Relaxed structures: R-3c Al2O3(01-12) on R-3c InBO3(10-11)

2 cells of Al2O3(01-12) on 2 of InBO3(10-11), with [2-1-10] along [1-210]; the film is strained by +4.3% and +1.9% in the plane and −1.9% along its normal. The learned potential PET-MAD placed the film on the substrate, for up to three pairs of terminations. DFT then relaxed up to 6 Å on each side of the interface, with the rest of the substrate held and the rest of the film rigid, and the same atoms of each slab alone.

The interface (40 Al, 18 B, 18 In and 114 O atoms), relaxed in r2SCAN+rVV10:
190
Lattice="4.8395 0 0 0 10.667 0 0 0 50.4" pbc="T T F"
O 3.029 3.957 7.493
O 0.919 1.245 7.969
In 4.796 3.053 7.959
O 3.632 0.132 8.245
B 2.445 4.604 8.541
O 1.051 4.757 8.508
B 0.056 0.301 8.62
O 1.674 7.464 9.496
In 2.385 0.912 9.681
O 3.134 5.032 9.671
O 0.652 10.384 9.738
O 3.963 2.39 9.761
In 0.022 6.297 9.753
O 1.318 2.636 10.649
B 2.347 7.858 10.591
O 3.741 7.917 10.571
B 4.793 2.643 10.809
O 3.13 0.142 11.553
O 0.696 5.425 11.572
In 4.831 9.472 11.623
In 2.427 4.175 11.69
O 1.717 8.205 11.793
O 4.181 2.99 11.975
O 1.047 0.439 12.669
B 2.423 0.433 12.705
B 0.005 5.762 12.716
O 3.47 5.796 12.67
O 1.731 3.335 13.577
O 4.151 8.669 13.577
In 0 2.04 13.717
In 2.42 7.373 13.717
O 3.109 0.745 13.858
O 0.689 6.078 13.858
B 2.42 3.648 14.729
O 3.798 3.648 14.729
B 0 8.981 14.729
O 1.378 8.981 14.729
O 0.689 1.217 15.599
O 3.109 6.551 15.599
In 0 5.256 15.74
In 2.42 10.589 15.74
O 1.731 3.96 15.88
O 4.151 9.294 15.88
B 0 1.53 16.751
O 3.462 1.53 16.751
O 1.042 6.864 16.751
B 2.42 6.864 16.751
O 4.151 4.433 17.622
O 1.731 9.767 17.622
In 2.42 3.138 17.762
In 0 8.471 17.762
O 0.689 1.843 17.903
O 3.109 7.176 17.903
B 0 4.746 18.773
O 1.378 4.746 18.773
B 2.42 10.079 18.773
O 3.798 10.079 18.773
O 3.109 2.315 19.644
O 0.689 7.649 19.644
In 0 1.02 19.785
In 2.42 6.354 19.785
O 4.151 5.058 19.925
O 1.731 10.392 19.925
O 1.046 2.616 20.815
B 2.424 2.645 20.782
O 3.464 7.949 20.816
B 0 7.96 20.795
O 1.777 5.475 21.617
O 4.107 0.212 21.684
In 0.019 4.227 21.806
In 2.402 9.589 21.845
O 3.1 2.991 21.926
O 0.709 8.259 21.937
B 2.433 5.799 22.772
O 1.285 0.468 22.901
B 4.728 0.534 22.897
O 3.809 5.79 22.89
In 2.365 2.064 23.718
O 3.156 8.709 23.657
O 0.659 3.412 23.791
In 0.023 7.494 23.83
O 1.682 6.093 23.873
O 4.055 0.915 23.994
O 3.33 3.595 24.831
B 4.688 3.855 24.809
B 2.494 8.347 24.811
O 1.213 8.626 25.043
O 3.337 7.472 25.634
In 2.482 5.396 25.692
O 0.262 4.737 25.787
O 1.472 1.357 27.24
O 2.257 4.034 27.33
O 1.484 6.604 27.26
O 2.318 9.408 27.313
Al 2.996 7.7 27.504
Al 0.576 4.852 27.634
Al 0.803 10.263 27.627
Al 2.963 2.233 27.718
O 3.99 6.012 28.149
O 4.579 8.711 28.142
O 4.046 0.709 28.153
O 4.485 3.312 28.19
Al 0.625 1.858 28.91
Al 0.661 7.208 28.881
Al 3.096 9.892 28.906
Al 2.998 4.604 28.965
O 2.333 7.954 29.317
O 1.396 0.002 29.358
O 2.277 2.644 29.37
O 1.324 5.29 29.353
O 4.711 1.795 30.613
O 3.78 4.469 30.619
O 4.729 7.128 30.599
O 3.806 9.799 30.606
Al 3.042 2.559 31.018
Al 0.618 5.239 31.014
Al 3.05 7.893 30.982
Al 0.635 10.562 31.006
O 2.106 1.077 31.693
O 1.56 3.744 31.691
O 2.108 6.408 31.681
O 1.572 9.075 31.677
Al 0.626 2.252 32.343
Al 3.045 4.919 32.343
Al 0.626 7.585 32.343
Al 3.045 10.253 32.343
O 4.723 0.356 32.707
O 3.786 3.025 32.706
O 4.723 5.689 32.707
O 3.786 8.358 32.706
O 1.366 2.161 34.032
O 2.304 4.828 34.032
O 1.366 7.495 34.032
O 2.304 10.162 34.032
Al 0.626 0.269 34.395
Al 3.044 2.935 34.395
Al 0.626 5.602 34.395
Al 3.044 8.268 34.395
O 3.985 1.443 35.072
O 4.526 4.111 35.072
O 3.985 6.777 35.072
O 4.526 9.444 35.072
Al 0.625 2.62 35.748
Al 3.045 5.286 35.747
Al 0.625 7.954 35.748
Al 3.045 10.619 35.747
O 1.366 0.726 36.111
O 2.304 3.39 36.112
O 1.366 6.059 36.111
O 2.304 8.724 36.112
O 4.723 2.529 37.436
O 3.786 5.195 37.437
O 4.723 7.863 37.436
O 3.786 10.529 37.437
Al 0.625 0.636 37.8
Al 3.046 3.303 37.8
Al 0.625 5.969 37.8
Al 3.046 8.636 37.8
O 2.106 1.811 38.477
O 1.565 4.477 38.476
O 2.106 7.145 38.477
O 1.565 9.811 38.476
Al 3.039 0.321 39.147
Al 0.631 2.987 39.147
Al 3.039 5.654 39.147
Al 0.631 8.321 39.147
O 4.711 1.086 39.548
O 3.8 3.753 39.549
O 4.711 6.42 39.548
O 3.8 9.086 39.549
O 2.282 0.26 40.788
O 1.388 2.927 40.788
O 2.282 5.593 40.788
O 1.388 8.26 40.788
Al 0.597 0.98 41.263
Al 3.073 3.645 41.262
Al 0.597 6.313 41.263
Al 3.073 8.979 41.262
O 4.008 2.171 42.019
O 4.502 4.838 42.02
O 4.008 7.504 42.019
O 4.502 10.172 42.02
Al 2.894 0.615 42.481
Al 0.776 3.282 42.481
Al 2.894 5.948 42.481
Al 0.776 8.616 42.481
O 1.43 1.57 42.882
O 2.24 4.236 42.882
O 1.43 6.903 42.882
O 2.24 9.569 42.882

The strained slab of R-3c Al2O3(01-12) alone (40 Al and 60 O atoms), relaxed in r2SCAN+rVV10:
100
Lattice="4.8395 0 0 0 10.667 0 0 0 28.8" pbc="T T F"
O 1.425 1.304 6.598
O 2.234 3.97 6.598
O 1.424 6.637 6.599
O 2.233 9.303 6.598
Al 2.888 2.257 6.997
Al 0.77 4.923 6.998
Al 2.888 7.59 6.998
Al 0.77 10.257 6.997
O 4.002 0.701 7.464
O 4.496 3.368 7.464
O 4.002 6.035 7.463
O 4.496 8.702 7.463
Al 0.592 1.889 8.213
Al 3.067 4.556 8.214
Al 0.591 7.223 8.214
Al 3.066 9.889 8.213
O 2.277 2.608 8.691
O 1.381 5.275 8.691
O 2.276 7.941 8.691
O 1.381 10.608 8.691
O 4.706 1.786 9.922
O 3.791 4.452 9.923
O 4.705 7.119 9.923
O 3.791 9.786 9.922
Al 3.033 2.549 10.333
Al 0.625 5.215 10.333
Al 3.033 7.883 10.333
Al 0.624 10.549 10.333
O 2.097 1.062 11.013
O 1.56 3.728 11.013
O 2.097 6.395 11.014
O 1.56 9.062 11.013
Al 0.619 2.238 11.664
Al 3.039 4.906 11.665
Al 0.619 7.572 11.664
Al 3.039 10.239 11.665
O 4.717 0.343 12.029
O 3.779 3.011 12.028
O 4.717 5.676 12.029
O 3.779 8.345 12.028
O 1.36 2.148 13.354
O 2.297 4.815 13.353
O 1.36 7.481 13.354
O 2.297 10.149 13.353
Al 0.62 0.255 13.717
Al 3.038 2.922 13.717
Al 0.62 5.589 13.717
Al 3.038 8.255 13.717
O 3.979 1.43 14.393
O 4.52 4.097 14.393
O 3.979 6.763 14.393
O 4.52 9.431 14.393
Al 0.619 2.607 15.07
Al 3.039 5.272 15.069
Al 0.619 7.94 15.07
Al 3.039 10.606 15.069
O 1.36 0.712 15.433
O 2.297 3.377 15.434
O 1.36 6.046 15.433
O 2.297 8.71 15.434
O 4.717 2.516 16.758
O 3.78 5.182 16.758
O 4.717 7.849 16.758
O 3.78 10.515 16.758
Al 0.619 0.622 17.122
Al 3.039 3.289 17.122
Al 0.619 5.956 17.122
Al 3.039 8.623 17.122
O 2.1 1.798 17.798
O 1.559 4.464 17.798
O 2.1 7.131 17.798
O 1.559 9.797 17.798
Al 3.033 0.307 18.468
Al 0.625 2.974 18.469
Al 3.033 5.641 18.468
Al 0.625 8.308 18.469
O 4.705 1.073 18.87
O 3.793 3.74 18.87
O 4.705 6.406 18.87
O 3.793 9.073 18.87
O 2.276 0.246 20.11
O 1.382 2.913 20.11
O 2.276 5.58 20.11
O 1.382 8.247 20.11
Al 0.591 0.967 20.584
Al 3.067 3.632 20.584
Al 0.591 6.3 20.584
Al 3.067 8.965 20.584
O 4.002 2.157 21.341
O 4.495 4.825 21.342
O 4.002 7.491 21.341
O 4.495 10.158 21.342
Al 2.888 0.602 21.803
Al 0.77 3.269 21.802
Al 2.888 5.935 21.803
Al 0.77 8.602 21.802
O 1.423 1.556 22.204
O 2.234 4.223 22.204
O 1.423 6.89 22.204
O 2.234 9.556 22.204
